Relaxed structures from a DFT study of these cases:
- an O vacancy with added S near the interface of amorphous HfO2 on amorphous InGaZn4O7
- an O vacancy near the interface of amorphous HfO2 on amorphous InGaZn4O7

They can include metastable forms and reference structures, such as a clean host or a free molecule. Learned potentials proposed many of the starting structures, and made any amorphous part.

A periodic cell (Ga11Hf40In11O156SZn44, charge +2), relaxed in r2SCAN:
263
Lattice="11 0 0 0 11 0 0 0 26.5684" pbc="T T T"
O 4.394 8.599 0.08
O 2.961 6.452 0.619
O 10.934 7.104 0.55
In 1.482 2.514 0.858
O 6.777 8.953 0.864
O 9.706 9.484 0.86
Zn 0.126 10.788 1.023
Zn 7.34 7.092 1.077
O 6.171 5.535 1.294
Zn 2.84 8.353 1.349
O 1.856 9.958 1.343
Zn 5.899 1.766 1.418
O 1.336 4.48 1.467
O 5.158 10.951 1.53
In 7.979 10.492 1.57
Zn 4.399 5.945 1.919
O 10.854 1.553 2
Zn 3.301 0.013 2.127
Zn 10.158 7.912 2.177
O 7.775 1.414 2.313
Zn 5.554 9.114 2.442
O 2.602 1.804 2.48
O 5.355 3.222 2.557
O 8.886 4.087 2.62
Ga 9.289 2.325 2.744
Zn 6.907 4.317 2.655
O 8.411 7.221 2.759
O 4.239 7.791 2.763
Zn 1.465 5.152 3.224
O 3.442 5.414 3.61
O 7.045 9.907 3.551
Zn 0.965 1.778 3.731
In 3.708 3.171 3.73
O 0.093 6.447 3.659
O 10.282 9.104 3.886
O 3.93 10.518 3.985
In 9.024 5.653 4.074
Zn 5.737 0.182 4.306
O 1.697 3.48 4.404
Ga 3.687 7.099 4.443
Zn 8.2 8.629 4.429
O 9.943 1.807 4.475
O 7.079 4.791 4.585
O 2.199 8.281 4.589
Zn 10.14 10.87 4.67
Ga 0.41 7.883 4.774
O 4.971 1.996 5.032
O 1.23 0.222 5.154
Ga 2.719 9.974 5.192
Zn 6.331 3.283 5.433
O 8.232 7.125 5.649
O 5.03 7.306 5.65
O 9.987 4.868 5.824
Zn 0.964 4.572 5.867
Zn 6.508 6.065 6.021
Zn 9.51 2.975 6.059
O 8.921 10.306 6.067
O 5.988 10.749 6.289
O 2.186 5.921 6.445
O 0.033 7.882 6.566
Ga 1.121 1.238 6.727
Zn 4.613 1.156 6.741
O 7.74 2.3 6.688
Zn 5.358 8.909 6.668
Ga 7.657 0.385 6.839
O 0.384 2.887 6.895
O 5.408 4.46 6.883
O 3.365 9.502 6.88
In 9.463 6.479 7.265
Zn 3.699 5.17 7.352
Zn 10.186 9.511 7.381
O 2.803 1.043 7.472
Zn 1.727 7.334 7.765
O 0.045 0.244 7.871
O 7.753 5.321 7.968
O 6.345 8.139 8.242
In 6.637 3.465 8.364
O 5.264 1.852 8.466
Ga 2.643 10.312 8.466
O 7.658 0.05 8.635
Zn 0.752 3.917 8.564
O 10.854 5.648 8.684
O 2.713 3.943 8.788
O 3.494 6.695 8.844
O 9.434 8.328 8.779
O 1.422 8.96 8.882
Zn 3.369 2.176 9.238
Zn 4.607 8.185 9.279
In 6.762 6.252 9.509
Ga 0.266 0.954 9.58
O 4.194 10.062 9.599
Zn 5.716 0.407 9.653
In 7.674 9.136 9.691
O 10.944 2.699 9.842
O 2.047 0.604 9.908
Zn 8.325 1.111 10.149
O 5.504 4.619 10.075
O 7.592 2.866 10.283
In 3.437 5.213 10.35
Ga 10.289 5.967 10.393
In 10.902 9.016 10.409
O 9.999 0.08 10.605
O 6.028 7.783 10.73
O 8.434 6.044 10.832
O 4.223 1.781 11.04
O 6.964 10.704 11.028
O 0.45 7.158 11.135
Zn 5.755 3.073 11.455
Zn 8.53 4.093 11.486
O 8.913 8.795 11.47
In 3.322 10.759 11.507
Zn 0.624 3.144 11.582
O 10.445 4.643 11.713
O 2.385 4.152 11.844
O 3.625 6.609 12.025
O 1.536 9.695 11.99
Zn 2.029 7.801 12.191
Ga 5.129 7.615 12.323
Zn 9.051 10.545 12.331
Zn 2.943 2.341 12.531
Zn 8.279 7.281 12.513
O 4.549 9.339 12.625
Zn 6.211 10.355 12.851
O 0.949 1.869 13.007
S 6.68 1.536 13.223
O 5.065 3.937 13.161
Zn 0.12 5.683 13.21
O 8.101 4.112 13.349
Zn 3.333 5.02 13.438
O 6.426 6.969 13.443
O 3.773 0.684 13.539
O 8.323 1.295 13.5
Zn 1.002 10.86 13.704
O 1.415 6.996 13.815
O 9.585 6.844 13.886
O 10.13 10.086 13.865
Zn 6.474 4.989 13.97
O 7.229 9.472 14.252
Zn 10.937 8.305 14.374
Ga 8.937 2.993 14.517
O 2.909 3.074 14.461
Zn 3.731 9.953 14.524
O 10.619 4.319 14.683
Hf 4.725 2.339 14.811
Hf 0.953 2.644 15.03
O 1.82 9.381 14.956
O 3.136 5.646 15.236
O 4.341 8.263 15.339
Hf 8.778 10.171 15.419
O 1.385 0.802 15.512
Hf 6.526 7.845 15.505
O 10.004 1.91 15.58
O 7.351 5.905 15.56
Hf 9.408 5.762 15.652
Hf 2.357 7.466 15.736
O 5.184 3.897 16.018
O 0.259 7.155 16.128
O 8.53 8.203 16.116
O 4.881 0.984 16.208
O 8.322 3.791 16.17
O 7.755 0.633 16.361
O 10.457 9.741 16.491
O 1.667 3.456 16.763
Hf 3.333 4.677 17.003
O 6.116 9.305 16.969
O 5.631 6.73 17.058
Hf 1.329 10.514 17.064
Hf 8.879 2.138 17.441
Hf 6.575 4.909 17.392
O 2.636 8.999 17.379
Hf 6.032 0.255 17.622
O 9.498 6.059 17.629
O 3.001 6.545 17.609
Hf 10.232 8.022 17.724
Hf 4.53 8.235 17.919
O 2.122 0.959 18.159
O 10.409 0.982 18.186
O 10.183 3.508 18.384
O 4.833 4.432 18.422
Hf 0.973 2.489 18.57
O 7.584 3.402 18.58
O 7.751 0.743 18.824
O 8.679 8.838 18.847
O 0.223 9.597 18.787
O 4.736 10.141 18.774
O 7.349 6.004 19.011
O 2.307 4.079 19.127
O 5.278 1.688 19.208
O 0.515 7.137 19.305
Hf 9.068 4.949 19.425
Hf 9.463 10.691 19.642
O 5.45 7.721 19.716
Hf 4.205 3.364 20.044
Hf 7.56 7.779 20.181
Hf 1.659 5.723 20.278
Hf 1.132 8.867 20.445
Hf 4.385 0.089 20.463
O 0.769 2.115 20.543
Hf 7.215 2.122 20.486
O 2.445 10.408 20.552
O 10.831 4.8 20.729
O 2.703 7.549 20.724
O 9.106 1.35 20.797
O 8.97 6.572 20.883
O 8.496 3.803 20.987
O 3.397 1.769 21.136
O 5.849 3.578 21.093
O 10.927 10.459 21.138
O 3.474 4.992 21.219
O 8.402 9.658 21.242
O 6.236 0.494 21.29
Hf 10.213 2.841 21.641
Hf 4.648 7.489 21.623
O 4.68 9.564 21.843
Hf 1.654 0.786 21.89
O 10.988 8.027 22.056
O 6.702 8.086 22.071
O 1.333 5.906 22.363
O 5.715 5.976 22.564
Hf 10.068 6.03 22.555
O 7.458 2.349 22.744
Hf 6.564 10.102 22.698
O 10.86 1.242 22.943
O 1.648 3.202 22.907
Hf 9.877 9.868 22.861
Hf 6.54 4.146 22.98
O 1.678 9.732 23.02
Hf 2.903 4.62 23.151
O 10.258 4.037 23.277
O 8.2 5.521 23.394
O 3.575 7.36 23.359
Hf 1.551 7.713 23.47
O 4.608 3.522 23.645
O 8.273 10.847 23.614
O 8.902 8.163 23.674
O 2.403 0.991 23.806
Hf 7.068 7.127 24.034
O 5.689 0.555 24.205
Hf 0.513 2.466 24.548
O 10.95 6.721 24.495
O 6.054 8.903 24.462
Hf 7.696 1.518 24.664
O 10.767 9.677 24.74
O 2.438 5.692 24.82
Hf 4.075 1.892 24.857
O 7.237 3.637 24.988
Zn 9.145 4.13 24.989
Hf 1.859 10.419 25.04
O 9.518 2.077 25.079
O 5.605 6.093 25.189
O 2.118 8.392 25.307
Hf 3.921 7.138 25.431
O 2.405 2.941 25.573
Hf 9.845 8.093 25.646
O 3.664 0.05 25.801
O 10.974 4.088 25.8
O 8.158 7.039 25.857
O 0.813 0.899 26.036
Hf 5.55 10.175 26.046
O 7.239 0.393 26.326
O 5.173 2.589 26.347
Zn 5.936 4.406 26.254
Hf 1.098 5.648 26.404

A periodic cell (Ga11Hf40In11O156SZn44, charge +2), relaxed in r2SCAN:
263
Lattice="11 0 0 0 11 0 0 0 26.5684" pbc="T T T"
O 4.39 8.623 0.14
O 10.937 7.122 0.558
O 2.946 6.48 0.671
In 1.452 2.521 0.851
O 6.748 8.956 0.943
O 9.701 9.498 0.877
Zn 0.138 10.789 1.049
Zn 7.339 7.107 1.133
O 6.179 5.546 1.322
Zn 5.925 1.793 1.426
O 1.878 9.98 1.388
O 1.278 4.48 1.475
Zn 2.864 8.368 1.469
O 5.187 10.983 1.513
In 7.981 10.5 1.609
O 10.846 1.57 2.017
Zn 4.421 6.011 1.977
Zn 3.328 0.065 2.117
Zn 10.153 7.924 2.186
O 7.787 1.444 2.306
O 2.63 1.855 2.46
O 5.386 3.251 2.545
Zn 5.523 9.142 2.548
O 8.883 4.123 2.683
Zn 6.917 4.363 2.716
Ga 9.291 2.358 2.78
O 8.41 7.257 2.788
O 4.235 7.789 2.88
Zn 1.469 5.174 3.219
O 3.456 5.404 3.608
O 0.107 6.499 3.641
O 7.048 9.955 3.585
Zn 0.984 1.838 3.702
In 3.731 3.209 3.736
O 10.27 9.165 3.893
O 4.005 10.557 3.963
In 9.039 5.715 4.124
Zn 5.789 0.249 4.371
O 1.716 3.519 4.426
O 9.963 1.866 4.508
O 2.199 8.343 4.547
Zn 8.222 8.731 4.522
O 7.074 4.876 4.624
Ga 3.618 7.021 4.624
Zn 10.174 10.932 4.705
Ga 0.415 7.946 4.751
O 5.037 2.066 5.011
O 1.29 0.291 5.058
Ga 2.757 10.02 5.14
Zn 6.391 3.347 5.506
O 8.261 7.185 5.675
O 5.063 7.364 5.712
Zn 1.048 4.691 5.899
O 10.047 4.957 5.855
Zn 9.575 3.061 6.103
Zn 6.529 6.123 6.125
O 8.894 10.341 6.054
O 2.399 6.087 6.246
O 6.013 10.845 6.365
Ga 1.201 1.355 6.606
O 0.098 7.914 6.553
O 7.782 2.406 6.702
Zn 5.377 8.976 6.731
Zn 4.684 1.312 6.755
Ga 7.713 0.493 6.884
O 0.477 2.998 6.9
O 5.364 4.483 6.898
O 3.318 9.486 6.853
In 9.468 6.558 7.322
Zn 10.233 9.551 7.334
O 2.862 1.123 7.368
Zn 3.714 5.282 7.477
Zn 1.993 7.634 7.546
O 0.095 0.301 7.649
O 7.619 5.518 7.979
O 6.363 8.33 8.341
Ga 2.678 10.451 8.426
O 5.223 1.995 8.515
In 6.574 3.635 8.467
O 7.743 0.264 8.689
Zn 0.678 3.909 8.681
O 10.716 5.588 8.718
O 9.448 8.376 8.725
O 3.511 6.865 8.847
O 1.473 9.08 8.802
O 2.637 4.132 8.864
Zn 3.322 2.34 9.219
Ga 0.237 0.929 9.384
Zn 4.634 8.345 9.428
Zn 5.799 0.455 9.502
In 6.711 6.435 9.621
O 4.201 10.24 9.569
In 7.78 9.311 9.727
O 2.038 0.755 9.791
O 10.72 2.613 9.754
O 5.376 4.829 10.108
In 10.979 8.951 10.296
O 10.107 10.884 10.339
Zn 8.283 1.316 10.435
O 7.401 3.081 10.401
Ga 10.281 5.937 10.445
In 3.322 5.459 10.454
O 8.43 6.149 10.862
O 6.007 7.969 10.856
O 6.936 10.869 10.978
O 3.994 2.102 11.089
O 0.531 7.121 11.084
Zn 5.6 3.22 11.501
O 8.96 8.886 11.498
In 3.319 10.988 11.486
Zn 8.403 4.283 11.598
Zn 10.82 2.666 11.683
O 10.399 4.568 11.694
O 1.567 9.801 11.916
O 2.231 4.58 12.051
O 3.656 6.852 12.109
Zn 2.041 7.957 12.182
Zn 9.517 10.64 12.235
O 9.196 1.617 12.272
Zn 2.661 2.669 12.429
Zn 8.282 7.409 12.54
Ga 5.125 7.877 12.547
O 4.67 9.696 12.582
Zn 6.478 10.466 12.785
O 0.922 1.854 13.013
Zn 0.534 5.458 13.05
O 4.996 4.064 13.254
S 6.476 1.658 13.434
O 6.512 6.99 13.4
O 3.484 0.881 13.493
O 8.228 4.213 13.549
Zn 3.367 5.163 13.623
Zn 1.13 10.896 13.698
O 1.389 7.106 13.791
Ga 8.548 2.403 13.874
Zn 6.453 5.052 13.949
O 9.509 6.756 13.909
O 10.212 10.012 13.918
O 7.193 9.459 14.25
Zn 10.776 8.15 14.322
O 2.74 3.215 14.397
Zn 4.062 10.228 14.538
O 10.889 4.389 14.637
O 4.495 8.198 14.735
Hf 4.491 2.303 14.816
O 2.181 9.665 14.866
Hf 0.869 2.656 15.027
O 9.65 1.847 15.239
Hf 9.24 5.336 15.348
Hf 8.742 10.213 15.392
O 3.056 5.734 15.482
Hf 2.557 7.689 15.458
Hf 6.472 7.82 15.511
O 1.081 0.794 15.607
O 7.196 5.888 15.605
O 4.702 0.67 16.006
O 4.967 3.747 16.127
O 8.162 3.808 16.249
O 0.635 7.942 16.184
O 8.458 8.327 16.154
O 7.588 0.556 16.379
O 10.246 10 16.655
O 1.739 3.297 16.802
Hf 1.327 10.264 16.898
O 5.357 6.608 17.024
O 5.898 9.144 16.979
Hf 8.739 2.118 17.233
Hf 3.292 4.638 17.191
O 9.786 6.033 17.168
O 2.9 8.796 17.206
Hf 6.564 4.752 17.395
Hf 10.117 8.018 17.521
Hf 5.87 0.095 17.611
O 1.948 0.7 18.115
O 10.218 3.521 18.112
Hf 4.476 7.965 18.191
O 10.175 1.042 18.285
O 7.229 2.909 18.331
O 2.939 6.274 18.348
Hf 0.896 2.306 18.533
O 4.856 4.326 18.539
O 0.325 9.409 18.679
O 7.645 5.838 18.767
O 7.539 0.344 18.891
O 8.739 8.681 18.932
O 4.758 9.93 18.934
O 5.102 1.521 19.196
O 2.303 3.83 19.198
Hf 9.533 5.119 19.207
O 0.254 6.862 19.326
Hf 9.372 10.614 19.555
O 5.61 7.449 19.84
Hf 4.178 3.253 20.099
Hf 1.818 5.695 20.105
Hf 7.187 2.006 20.269
Hf 7.643 7.691 20.298
O 8.61 3.654 20.41
Hf 1.065 8.794 20.408
O 0.617 2.013 20.541
Hf 4.354 10.994 20.538
O 2.394 10.325 20.578
O 2.726 7.579 20.671
O 8.957 1.137 20.822
O 10.923 4.686 20.75
O 8.951 6.406 20.973
O 5.891 3.407 21.121
O 10.866 10.365 21.069
O 3.326 1.682 21.183
O 3.558 5.006 21.204
O 8.333 9.536 21.288
O 6.175 0.519 21.393
Hf 9.985 2.744 21.58
Hf 4.677 7.392 21.679
Hf 1.577 0.732 21.854
O 4.705 9.459 21.882
O 10.947 7.99 22.072
O 6.701 7.992 22.166
O 1.389 5.935 22.331
Hf 10.214 5.91 22.487
O 5.768 5.887 22.637
O 7.875 2.541 22.713
Hf 6.6 10.044 22.688
Hf 9.889 9.864 22.861
O 10.827 1.162 22.968
O 1.735 3.248 22.971
Hf 6.528 4.063 22.965
O 1.612 9.732 23.022
O 10.308 3.943 23.213
Hf 2.947 4.692 23.155
O 3.569 7.263 23.376
O 8.279 5.462 23.5
Hf 1.539 7.714 23.468
O 4.621 3.494 23.636
O 8.283 10.881 23.572
O 2.371 0.991 23.795
O 8.841 8.248 23.777
Hf 7.097 7.091 24.105
O 5.729 0.619 24.224
Hf 0.544 2.475 24.497
O 10.96 6.729 24.487
O 6.058 8.902 24.5
Hf 7.735 1.48 24.665
Hf 4.053 1.885 24.839
O 10.77 9.683 24.76
Zn 9.123 4.119 24.88
O 2.452 5.671 24.877
O 7.165 3.564 24.994
Hf 1.836 10.431 25.032
O 9.522 2.137 25.133
O 5.595 6.114 25.261
O 2.151 8.412 25.286
Hf 3.898 7.154 25.491
O 2.413 2.908 25.6
O 10.986 4.107 25.738
Hf 9.843 8.105 25.654
O 3.673 0.042 25.771
O 8.157 7.038 25.929
O 0.795 0.899 26.042
Hf 5.555 10.18 26.058
O 7.292 0.359 26.321
Zn 5.914 4.42 26.277
O 5.156 2.611 26.372
Hf 1.08 5.651 26.416

A periodic cell (Ga11Hf40In11O156SZn44, charge +2), relaxed in r2SCAN:
263
Lattice="11 0 0 0 11 0 0 0 26.5684" pbc="T T T"
O 4.375 8.569 0.191
O 10.955 7.093 0.518
O 2.966 6.431 0.652
In 1.483 2.47 0.849
O 9.731 9.474 0.807
O 6.755 8.935 0.952
Zn 0.191 10.738 1.04
Zn 7.352 7.087 1.108
O 6.199 5.52 1.294
Zn 5.928 1.768 1.446
O 1.291 4.434 1.472
Zn 2.87 8.31 1.516
O 1.869 9.909 1.515
O 5.18 10.96 1.531
In 8.002 10.473 1.563
O 10.882 1.526 1.994
Zn 4.456 5.98 1.974
Zn 3.335 0.009 2.166
O 7.842 1.421 2.223
Zn 10.189 7.905 2.155
O 2.657 1.815 2.454
O 5.439 3.203 2.602
O 8.93 4.101 2.643
Zn 5.546 9.11 2.573
Ga 9.325 2.336 2.738
Zn 6.958 4.342 2.671
O 8.449 7.237 2.759
O 4.263 7.744 2.909
Zn 1.51 5.15 3.208
O 3.487 5.359 3.591
O 0.139 6.484 3.628
O 7.072 9.956 3.586
Zn 1.004 1.785 3.692
In 3.758 3.163 3.734
O 10.272 9.154 3.881
O 4.023 10.516 4.003
In 9.072 5.687 4.093
Zn 5.796 0.183 4.439
O 1.734 3.469 4.4
Zn 8.227 8.668 4.43
O 9.966 1.846 4.478
O 7.126 4.855 4.598
Ga 3.617 6.978 4.638
O 2.21 8.325 4.551
Ga 0.425 7.941 4.738
Zn 10.144 10.915 4.697
O 1.296 0.261 5.069
O 5.046 2.004 5.051
Ga 2.762 9.988 5.164
Zn 6.39 3.323 5.414
O 8.303 7.189 5.649
Zn 1.037 4.651 5.832
O 10.052 4.933 5.844
O 5.059 7.342 5.759
Zn 9.573 3.031 6.067
O 2.388 6.036 6.128
Zn 6.562 6.114 6.064
O 8.912 10.385 6.1
O 5.995 10.78 6.445
Ga 1.221 1.33 6.602
O 0.118 7.94 6.555
O 7.782 2.382 6.719
Zn 4.71 1.313 6.821
O 5.399 4.44 6.832
Ga 7.688 0.462 6.939
O 0.476 2.964 6.867
Zn 5.318 8.918 6.857
O 3.278 9.463 6.895
Zn 3.736 5.24 7.326
In 9.498 6.569 7.301
O 2.873 1.112 7.399
Zn 10.205 9.563 7.362
Zn 1.916 7.598 7.533
O 0.154 0.278 7.699
O 7.654 5.561 7.928
In 6.665 3.644 8.358
Ga 2.633 10.461 8.446
O 5.253 2.023 8.58
Zn 0.757 3.944 8.589
O 10.874 5.669 8.649
O 3.429 6.78 8.607
O 6.176 8.319 8.642
O 9.399 8.416 8.745
O 7.675 0.228 8.752
O 2.701 4.07 8.829
O 1.486 9.064 8.896
Zn 3.324 2.291 9.277
Ga 0.237 1.035 9.382
Zn 4.324 8.283 9.46
Zn 5.753 0.454 9.601
In 6.831 6.473 9.628
O 4.162 10.229 9.607
O 10.736 2.738 9.705
O 2.017 0.774 9.834
In 7.774 9.365 9.859
O 5.473 4.888 10.045
O 7.478 3.12 10.325
In 3.412 5.492 10.301
O 10.08 0.121 10.429
Zn 8.316 1.351 10.422
Ga 10.434 5.926 10.393
In 10.967 9.072 10.353
O 8.598 6.082 10.772
O 6.934 0.005 11.129
O 4.092 1.903 11.147
Zn 5.621 3.171 11.148
O 0.525 7.193 11.121
O 3.789 7.458 11.251
O 6.716 7.862 11.27
O 9.148 9.062 11.484
In 3.271 10.921 11.52
Zn 10.796 2.718 11.628
Zn 8.504 4.286 11.623
O 10.579 4.644 11.743
O 1.503 9.821 12.002
O 3.029 4.546 12.058
Zn 2.074 7.942 12.123
Zn 9.464 10.851 12.347
O 9.059 1.861 12.367
Zn 8.414 7.513 12.351
Ga 5.222 7.942 12.354
Zn 2.929 2.62 12.601
O 4.705 9.716 12.611
Zn 6.425 10.718 12.947
O 0.865 1.966 12.968
O 5.635 3.212 13.145
Zn 0.135 5.848 13.198
O 8.185 4.389 13.574
O 3.194 0.676 13.749
O 5.628 6.729 13.651
O 1.758 6.901 13.706
Zn 1.193 10.982 13.684
Zn 2.965 5.19 13.828
O 9.578 6.938 13.768
Zn 6.307 4.947 13.86
Ga 8.419 2.562 14.002
S 6.23 1.929 14.086
O 6.99 9.232 14.133
O 9.733 10.181 14.077
O 2.588 3.24 14.421
Zn 10.65 8.457 14.544
Zn 4.134 10.152 14.525
Hf 0.554 2.868 14.835
O 10.715 4.679 14.787
O 1.446 9.45 15.027
O 4.204 8.392 15.2
O 9.666 2.146 15.311
O 1.149 0.965 15.506
Hf 9.029 5.676 15.516
O 6.827 5.736 15.648
O 3.149 5.765 15.646
Hf 2.308 7.644 15.642
Hf 6.118 7.696 15.56
Hf 8.35 9.841 15.575
Hf 3.198 1.701 15.792
O 8.435 7.71 15.979
O 4.614 0.308 16.111
O 0.358 7.263 16.128
O 7.618 0.689 16.193
O 4.362 3.151 16.45
O 8.132 3.907 16.386
O 10.137 9.584 16.555
O 1.548 3.291 16.704
O 6.599 9.361 16.75
Hf 1.041 10.402 16.942
Hf 3.136 4.538 17.211
Hf 8.768 2.155 17.272
O 5.263 6.872 17.274
O 2.484 8.827 17.408
Hf 6.01 0.086 17.519
O 9.616 5.846 17.523
Hf 6.518 4.885 17.569
O 2.28 0.915 17.714
Hf 10.217 7.781 17.716
O 10.486 0.845 17.929
O 2.77 6.23 18.338
O 10.161 3.309 18.379
Hf 0.927 2.281 18.469
O 4.82 4.427 18.534
Hf 4.053 7.868 18.513
O 7.792 0.641 18.705
O 7.528 3.294 18.65
O 0.205 9.509 18.745
O 4.836 9.86 18.719
O 8.655 8.698 18.767
O 7.432 5.974 18.922
O 5.244 1.544 19.141
O 2.294 3.791 19.132
Hf 9.127 4.84 19.363
O 0.432 7.087 19.391
Hf 9.457 10.567 19.527
O 5.568 7.558 19.891
Hf 4.224 3.238 20.076
Hf 1.772 5.643 20.117
Hf 7.63 7.762 20.247
Hf 7.263 2.017 20.446
Hf 1.12 8.8 20.417
O 2.459 10.351 20.358
Hf 4.428 10.967 20.357
O 0.817 1.936 20.451
O 2.906 7.613 20.478
O 10.901 4.684 20.628
O 9.145 1.235 20.717
O 8.979 6.446 20.871
O 8.55 3.704 20.95
O 3.453 1.616 21.137
O 5.882 3.459 21.096
O 8.557 9.503 21.106
O 10.969 10.397 21.085
O 6.283 0.355 21.217
O 3.505 4.937 21.152
Hf 10.278 2.735 21.544
Hf 4.734 7.486 21.737
Hf 1.707 0.642 21.835
O 4.616 9.554 21.882
O 10.966 8.009 22.065
O 6.731 8.151 22.164
O 1.383 5.97 22.253
Hf 10.156 5.917 22.472
O 5.807 5.946 22.587
O 7.482 2.272 22.726
Hf 9.842 9.822 22.788
Hf 6.394 10.154 22.838
O 10.932 1.208 22.881
O 1.743 3.277 22.925
O 1.802 9.685 22.909
Hf 6.593 4.079 22.969
Hf 2.975 4.71 23.129
O 10.318 3.948 23.182
O 3.521 7.205 23.328
O 8.275 5.484 23.429
Hf 1.503 7.7 23.494
O 8.233 10.81 23.521
O 4.643 3.531 23.645
O 8.865 8.207 23.727
O 2.415 0.996 23.765
Hf 7.103 7.101 24.068
O 5.661 0.538 24.206
Hf 0.577 2.46 24.482
O 10.931 6.676 24.455
O 5.919 8.824 24.524
O 10.867 9.586 24.618
Hf 7.754 1.481 24.659
Hf 4.077 1.916 24.872
Zn 9.181 4.119 24.912
O 2.427 5.676 24.852
O 9.569 2.036 25.007
O 7.26 3.581 24.966
Hf 1.892 10.424 24.969
O 5.6 6.078 25.211
O 2.197 8.417 25.27
Hf 3.919 7.142 25.48
O 2.42 2.906 25.594
Hf 9.856 8.086 25.624
O 10.991 4.06 25.741
O 3.659 0.044 25.799
O 8.168 7.041 25.884
O 0.835 0.843 26.008
Hf 5.518 10.136 26.14
Zn 5.96 4.396 26.247
O 7.275 0.295 26.266
O 5.202 2.572 26.353
Hf 1.103 5.605 26.424
